Relaxed structures from a DFT study of these cases:
- bulk polar (Pca21) Hf0.5Zr0.5O2; ordered alloy, stress-free
- bulk rutile IrO2; stress-free
- a shorted capacitor of polar (Pca21) Hf0.5Zr0.5O2 (001) between O-ended IrO2(100) electrodes; 8 cation planes thick, ordered alloy, rutile IrO2 strained to fit the film, abrupt single-domain model

They can include metastable forms, forms that only their symmetry keeps from distorting, and reference structures, such as a clean host or a free molecule. Many lattices were held, and may come from another functional. Learned potentials proposed many of the starting structures, and made any amorphous part.

A periodic stack of film and electrode (24 Hf, 30 Ir, 155 O and 24 Zr atoms), relaxed in r2SCAN+rVV10 with its third lattice vector free:
233
Lattice="5.2453 0 0 0.0046 15.1053 0 2.0366 3.2123 32.44" pbc="T T T"
O 1.074 1.193 0.89
O 1.774 9.067 0.856
O 4.181 11.271 0.868
O 4.169 3.644 0.955
O 1.464 6.37 0.951
O 4.362 13.886 0.995
O 3.673 1.203 1.133
O 4.043 6.163 1.167
O 4.452 8.653 1.166
O 1.796 13.343 1.168
O 1.476 3.739 1.362
Hf 5.363 12.571 2.333
Zr 2.783 14.865 2.343
Hf 5.312 2.34 2.435
Zr 2.894 4.916 2.375
Hf 0.262 7.308 2.445
Zr 2.984 9.86 2.387
O 1.853 11.395 3.051
O 1.768 1.258 3.321
O 1.865 6.275 3.442
O 4.533 10.951 3.371
O 4.412 0.845 3.468
O 4.538 5.918 3.524
O 3.726 3.464 3.593
O 1.249 8.751 3.611
O 3.817 13.481 3.556
O 3.86 8.471 3.671
O 1.157 13.791 3.657
O 1.034 3.567 3.822
Zr 2.5 2.326 4.915
Hf 5.178 9.737 4.933
Zr 2.534 12.378 4.859
Zr 2.589 7.375 5.007
Hf 5.144 14.812 4.985
Hf 5.17 4.718 5.059
O 3.413 0.7 5.833
O 3.427 10.76 5.755
O 0.835 11.345 5.752
O 0.822 1.236 5.895
O 3.453 5.767 5.888
O 0.867 6.306 5.911
O 4.136 3.337 6.228
O 1.52 8.72 6.24
O 4.14 13.397 6.18
O 1.524 13.699 6.203
O 1.513 3.656 6.291
O 4.177 8.404 6.251
Hf 5.454 2.344 7.525
Zr 2.822 4.716 7.535
Hf 5.489 7.385 7.537
Zr 2.86 9.759 7.498
Hf 5.474 12.41 7.455
Zr 2.809 14.782 7.483
O 4.584 10.792 8.333
O 1.951 11.395 8.287
O 1.919 1.297 8.36
O 4.591 5.762 8.351
O 1.941 6.365 8.396
O 4.54 15.826 8.361
O 3.875 3.366 8.771
O 1.238 3.688 8.813
O 3.892 8.41 8.818
O 1.255 8.753 8.823
O 3.869 13.426 8.772
O 1.217 13.749 8.764
Zr 2.536 2.326 10.044
Hf 5.168 4.727 10.039
Zr 2.533 12.387 10.025
Hf 5.135 14.752 10.022
Zr 2.529 7.421 10.081
Hf 5.14 9.743 10.068
O 3.441 5.746 10.814
O 0.785 11.385 10.849
O 0.771 1.272 10.86
O 3.423 10.755 10.888
O 3.451 15.807 10.921
O 0.835 6.323 10.965
O 4.128 3.369 11.256
O 1.469 3.663 11.33
O 1.487 13.744 11.306
O 4.139 8.393 11.394
O 1.494 8.761 11.394
O 4.122 13.422 11.356
Hf 5.407 2.325 12.538
Zr 2.793 4.774 12.497
Hf 5.469 12.392 12.583
Zr 2.798 14.734 12.576
Hf 5.529 7.453 12.65
Zr 2.898 9.747 12.684
O 1.875 16.405 13.291
O 4.549 5.813 13.407
O 1.974 11.439 13.384
O 1.951 6.366 13.463
O 4.642 10.764 13.465
O 3.848 3.423 13.69
O 4.406 15.958 13.652
O 1.238 3.639 13.854
O 3.858 13.432 13.925
O 1.188 13.794 13.852
O 3.973 8.361 13.972
O 1.331 8.783 13.966
Zr 2.608 2.277 14.966
Hf 5.154 4.715 14.985
Zr 2.553 7.387 15.25
Zr 2.487 12.382 15.179
Hf 5.034 14.689 15.197
Hf 5.119 9.665 15.29
O 3.43 10.742 15.843
O 1.17 16.116 15.927
O 1.092 6.021 15.985
O 4.022 3.453 16.108
O 3.743 5.92 16.232
O 6.212 11.121 16.299
O 1.187 13.617 16.324
O 3.775 16.079 16.322
O 1.406 3.459 16.387
O 1.315 8.508 16.473
O 3.878 13.487 16.518
O 3.948 8.442 16.567
Hf 5.226 2.31 17.409
Zr 2.362 14.978 17.49
Zr 2.653 4.609 17.611
Hf 5.263 7.027 17.554
Zr 2.55 9.868 17.706
Hf 5.47 12.448 17.827
O 3.927 11.116 18.403
O 5.808 15.776 18.387
O 1.71 6.123 18.494
O 3.748 3.199 18.55
O 1.939 13.345 18.632
O 5.307 8.428 18.839
O 4.284 5.727 18.878
O 6.299 3.315 18.986
O 6.387 10.895 19.073
O 2.734 8.49 19.213
O 2.935 15.876 19.25
O 4.594 13.431 19.376
Ir 4.69 4.077 20.099
Ir 2.865 6.649 20.1
Ir 6.507 16.649 20.126
Ir 6.384 9.146 20.236
Ir 2.941 14.098 20.231
Ir 4.694 11.609 20.252
O 3.062 4.845 20.944
O 4.895 2.331 20.995
O 1.347 7.406 21.098
O 4.805 9.851 21.114
O 3.082 12.335 21.106
O 1.349 14.899 21.051
O 2.236 2.342 21.623
O 5.717 4.87 21.586
O 3.942 7.333 21.632
O 2.206 9.874 21.715
O 3.973 14.901 21.69
O 5.693 12.353 21.769
Ir 2.081 4.117 22.475
Ir 5.549 6.604 22.52
Ir 3.858 16.709 22.491
Ir 3.792 9.097 22.571
Ir 2.076 11.623 22.602
Ir 5.585 14.17 22.552
O 3.703 3.385 23.35
O 1.926 5.87 23.383
O 5.399 8.355 23.438
O 1.942 13.421 23.433
O 5.458 15.965 23.381
O 3.675 10.866 23.463
O 6.33 3.375 24
O 4.545 5.868 24.022
O 2.847 15.967 24.01
O 2.779 8.368 24.068
O 6.301 10.889 24.093
O 4.577 13.424 24.055
Ir 4.709 4.098 24.883
Ir 2.928 6.593 24.911
Ir 6.415 9.106 24.943
Ir 4.691 11.645 24.939
Ir 2.97 14.187 24.905
Ir 6.478 16.707 24.882
O 3.094 4.82 25.764
O 6.556 7.323 25.795
O 4.804 9.858 25.809
O 3.076 12.404 25.776
O 6.602 14.936 25.766
O 4.864 17.438 25.76
O 5.719 4.817 26.412
O 3.932 7.326 26.435
O 2.183 9.862 26.442
O 5.707 12.422 26.419
O 3.998 14.94 26.386
O 2.25 17.44 26.39
Ir 2.102 4.095 27.283
Ir 5.549 6.581 27.303
Ir 3.789 9.107 27.31
Ir 2.068 11.661 27.278
Ir 5.589 14.206 27.282
Ir 3.859 16.698 27.268
O 5.417 8.365 28.144
O 3.682 10.919 28.116
O 1.987 13.47 28.084
O 3.698 3.33 28.189
O 1.926 5.858 28.17
O 5.451 15.978 28.169
O 2.846 15.898 28.708
O 6.373 3.343 28.777
O 4.517 5.829 28.774
O 2.774 8.392 28.817
O 6.297 10.93 28.764
O 4.588 13.477 28.781
Ir 6.397 9.167 29.648
Ir 4.704 11.69 29.6
Ir 2.945 14.154 29.649
Ir 6.596 16.689 29.645
Ir 4.779 4.091 29.66
Ir 2.939 6.623 29.682
O 4.697 9.882 30.495
O 3.021 12.312 30.454
O 6.589 7.437 30.643
O 6.489 14.889 30.572
O 3.235 4.86 30.761
O 5.236 17.559 30.914
O 2.618 17.202 31.037
O 5.893 4.92 31.079
O 5.7 12.348 31.226
O 3.826 7.356 31.327
O 7.051 9.9 31.367
O 3.618 14.533 31.609
Hf 7.044 3.554 32.055
Hf 2.132 13.095 32.142
Zr 5.029 15.841 32.105
Zr 4.539 5.703 32.419
Hf 2.255 8.178 32.411
Zr 5.082 10.713 32.364
